Relaxed surfaces of Nb2N (P-31m)

Miller indices refer to the conventional cell with roughly a = 5.3 Å, c = 5.0 Å. A slab's termination, or an adsorbate's site, needn't be the most stable one. Unless it was free, the lattice is the bulk crystal's, which may come from another functional.

A (21-31) slab (21 N and 42 Nb atoms), relaxed in r2SCAN with the first 24 atoms held:
63
Lattice="7.2728 0 0 2.3937 10.1689 0 0 0 25.9726" pbc="T T F"
Nb 2.378 1.429 10.937
Nb 5.818 8.758 11.217
N 7.963 9.022 11.349
Nb 2.836 9.285 11.484
N 5.8 2.783 11.622
Nb 3.884 6.45 11.76
N 6.03 6.712 11.895
Nb 8.176 6.976 12.027
Nb 1.949 4.136 12.307
Nb 6.245 4.667 12.576
Nb 7.291 1.827 12.856
N 2.163 2.092 12.988
Nb 4.309 2.354 13.123
N 2.394 6.021 13.261
Nb 7.751 9.687 13.399
N 2.624 9.95 13.534
Nb 2.376 0.045 13.666
Nb 5.815 7.374 13.946
Nb 2.839 7.905 14.215
Nb 3.884 5.065 14.495
N 6.03 5.329 14.627
Nb 8.176 5.592 14.762
N 6.26 9.259 14.9
Nb 1.951 2.757 15.038
Nb 7.287 4.684 7.591
Nb 4.381 4.889 7.779
N 7.491 2.594 7.939
Nb 5.36 2.441 8.129
Nb 2.307 2.807 8.275
N 7.751 6.482 8.426
N 5.543 0.219 8.48
Nb 3.465 0.179 8.64
Nb 0.345 0.604 8.825
Nb 3.777 7.838 9.213
Nb 8.154 8.361 9.25
Nb 1.951 5.552 9.568
N 4.095 5.772 9.661
Nb 6.213 6.095 9.822
N 4.293 9.748 9.936
Nb 7.288 3.243 10.14
N 2.174 3.476 10.25
Nb 4.296 3.771 10.479
Nb 5.402 0.908 10.68
N 4.099 3.045 15.197
Nb 6.245 3.289 15.32
Nb 7.3 0.427 15.57
Nb 4.266 0.976 15.835
Nb 7.73 8.262 16.2
N 2.598 8.549 16.305
Nb 4.764 8.799 16.397
N 7.763 2.313 16.54
Nb 5.841 5.991 16.689
N 7.968 6.26 16.922
Nb 2.868 6.478 16.948
Nb 3.935 3.684 17.258
Nb 8.267 4.237 17.261
Nb 2.04 1.391 17.694
Nb 6.279 1.743 17.899
N 4.332 5.534 17.931
N 4.137 1.663 18.035
Nb 2.557 9.429 18.211
Nb 6.62 9.776 18.356
N 4.585 9.592 18.466
